Relaxed surfaces of FeNiSi4 (I41/amd)

Miller indices refer to the conventional cell with roughly a = 5.3 Å, c = 10.7 Å. A slab's termination, or an adsorbate's site, needn't be the most stable one. Unless it was free, the lattice is the bulk crystal's, which may come from another functional.

A (112) slab (6 Fe, 6 Ni and 24 Si atoms), relaxed in r2SCAN:
36
Lattice="6.5582 0 0 0 7.5526 0 0 0 21.8926" pbc="T T F"
Si 3.309 1.926 7.174
Si 0.019 3.824 7.193
Si 3.298 5.617 7.193
Si 0.03 7.515 7.174
Ni 4.39 0.013 7.845
Ni 1.111 1.875 7.845
Fe 4.415 3.761 7.82
Fe 1.136 5.68 7.82
Si 5.496 1.908 8.649
Si 2.223 3.787 8.618
Si 5.502 5.654 8.618
Si 2.217 7.533 8.649
Si 4.409 3.752 10.111
Si 1.13 5.689 10.111
Si 4.377 0.014 10.181
Si 1.098 1.874 10.181
Fe 5.488 1.889 10.946
Ni 2.209 3.787 10.946
Ni 5.488 5.654 10.946
Fe 2.209 7.551 10.946
Si 0.042 0.014 11.711
Si 3.321 1.874 11.711
Si 0.009 3.752 11.782
Si 3.288 5.689 11.782
Si 5.481 1.908 13.243
Si 2.202 7.533 13.243
Si 2.195 3.787 13.274
Si 5.475 5.654 13.274
Ni 0.028 0.013 14.047
Ni 3.307 1.875 14.047
Fe 0.004 3.761 14.073
Fe 3.283 5.68 14.073
Si 1.109 1.926 14.719
Si 4.399 3.824 14.7
Si 1.12 5.617 14.7
Si 4.389 7.515 14.719

A (112) slab with H added as an adsorbate (6 Fe, 1 H, 6 Ni and 24 Si atoms), relaxed in r2SCAN with the first 20 atoms held:
37
Lattice="6.5582 0 0 0 7.5526 0 0 0 21.8926" pbc="T T F"
Si 3.309 1.926 5.924
Si 0.019 3.824 5.943
Si 3.298 5.617 5.943
Si 0.03 7.515 5.924
Ni 4.39 0.013 6.595
Ni 1.111 1.875 6.595
Fe 4.415 3.761 6.57
Fe 1.136 5.68 6.57
Si 5.496 1.908 7.399
Si 2.223 3.787 7.368
Si 5.502 5.654 7.368
Si 2.217 7.533 7.399
Si 4.377 0.014 8.931
Si 1.098 1.874 8.931
Si 4.409 3.752 8.861
Si 1.13 5.689 8.861
Fe 5.488 1.889 9.696
Ni 2.209 3.787 9.696
Ni 5.488 5.654 9.696
Fe 2.209 7.551 9.696
Si 0.037 0.015 10.468
Si 3.322 1.872 10.464
Si 0.011 3.752 10.521
Si 3.288 5.686 10.534
Si 5.496 1.904 11.984
Si 2.202 3.782 12.022
Si 5.448 5.651 12.009
Si 2.212 7.532 11.987
Ni 0.041 0.001 12.817
Ni 3.309 1.869 12.819
Fe 0.018 3.771 12.813
Fe 3.289 5.676 12.89
Si 4.433 3.797 13.435
Si 1.09 5.624 13.432
Si 1.099 1.927 13.469
Si 4.421 7.534 13.465
H 2.551 5.684 14.32

A (112) slab with H added as an adsorbate (6 Fe, 1 H, 6 Ni and 24 Si atoms), relaxed in r2SCAN with the first 20 atoms held:
37
Lattice="6.5582 0 0 0 7.5526 0 0 0 21.8926" pbc="T T F"
Si 3.309 1.926 5.924
Si 0.019 3.824 5.943
Si 3.298 5.617 5.943
Si 0.03 7.515 5.924
Ni 4.39 0.013 6.595
Ni 1.111 1.875 6.595
Fe 4.415 3.761 6.57
Fe 1.136 5.68 6.57
Si 5.496 1.908 7.399
Si 2.223 3.787 7.368
Si 5.502 5.654 7.368
Si 2.217 7.533 7.399
Si 4.377 0.014 8.931
Si 1.098 1.874 8.931
Si 4.409 3.752 8.861
Si 1.13 5.689 8.861
Fe 5.488 1.889 9.696
Ni 2.209 3.787 9.696
Ni 5.488 5.654 9.696
Fe 2.209 7.551 9.696
Si 0.037 0.017 10.489
Si 3.322 1.869 10.451
Si 0.008 3.75 10.521
Si 3.291 5.688 10.513
Si 5.506 1.889 12.001
Si 2.212 3.784 11.999
Si 5.49 5.657 12.011
Si 2.195 7.529 11.979
Ni 3.312 1.875 12.793
Fe 0.015 3.777 12.815
Fe 3.286 5.683 12.809
Ni 0.035 0.015 12.922
Si 4.405 3.83 13.42
Si 4.345 7.519 13.436
Si 1.134 1.976 13.45
Si 1.15 5.587 13.494
H 0.41 6.872 14.321

A (112) slab with S added as an adsorbate (6 Fe, 6 Ni, 1 S and 24 Si atoms), relaxed in r2SCAN with the first 20 atoms held:
37
Lattice="6.5582 0 0 0 7.5526 0 0 0 21.8926" pbc="T T F"
Si 3.309 1.926 5.924
Si 0.019 3.824 5.943
Si 3.298 5.617 5.943
Si 0.03 7.515 5.924
Ni 4.39 0.013 6.595
Ni 1.111 1.875 6.595
Fe 4.415 3.761 6.57
Fe 1.136 5.68 6.57
Si 5.496 1.908 7.399
Si 2.223 3.787 7.368
Si 5.502 5.654 7.368
Si 2.217 7.533 7.399
Si 4.377 0.014 8.931
Si 1.098 1.874 8.931
Si 4.409 3.752 8.861
Si 1.13 5.689 8.861
Fe 5.488 1.889 9.696
Ni 2.209 3.787 9.696
Ni 5.488 5.654 9.696
Fe 2.209 7.551 9.696
Si 0.038 0.007 10.382
Si 3.322 1.874 10.373
Si 0.009 3.764 10.545
Si 3.298 5.678 10.509
Si 5.523 1.943 11.984
Si 2.174 3.787 12.006
Si 5.489 5.633 12.023
Si 2.245 7.501 11.963
Ni 0.03 0.008 12.697
Ni 3.332 1.876 12.697
Fe 3.284 5.66 12.82
Fe 0.01 3.786 12.974
Si 1.174 1.815 13.41
Si 4.352 3.82 13.386
Si 1.141 5.69 13.4
Si 4.383 7.513 13.399
S 0.5 2.94 15.019

A (112) slab with S added as an adsorbate (6 Fe, 6 Ni, 1 S and 24 Si atoms), relaxed in r2SCAN with the first 20 atoms held:
37
Lattice="6.5582 0 0 0 7.5526 0 0 0 21.8926" pbc="T T F"
Si 3.309 1.926 5.924
Si 0.019 3.824 5.943
Si 3.298 5.617 5.943
Si 0.03 7.515 5.924
Ni 4.39 0.013 6.595
Ni 1.111 1.875 6.595
Fe 4.415 3.761 6.57
Fe 1.136 5.68 6.57
Si 5.496 1.908 7.399
Si 2.223 3.787 7.368
Si 5.502 5.654 7.368
Si 2.217 7.533 7.399
Si 4.377 0.014 8.931
Si 1.098 1.874 8.931
Si 4.409 3.752 8.861
Si 1.13 5.689 8.861
Fe 5.488 1.889 9.696
Ni 2.209 3.787 9.696
Ni 5.488 5.654 9.696
Fe 2.209 7.551 9.696
Si 0.032 0.013 10.47
Si 3.318 1.883 10.462
Si 3.284 5.695 10.517
Si 0.014 3.748 10.556
Si 2.163 0.007 11.991
Si 5.455 1.92 11.972
Si 2.181 3.807 12.007
Si 5.491 5.65 12.016
Ni 6.509 0.032 12.849
Ni 3.322 1.959 12.757
Fe 3.271 5.696 12.795
Fe 0.033 3.713 12.877
Si 4.441 3.921 13.436
Si 1.115 5.627 13.438
Si 1.144 1.843 13.625
Si 4.264 7.535 13.603
S 2.967 1.488 14.937
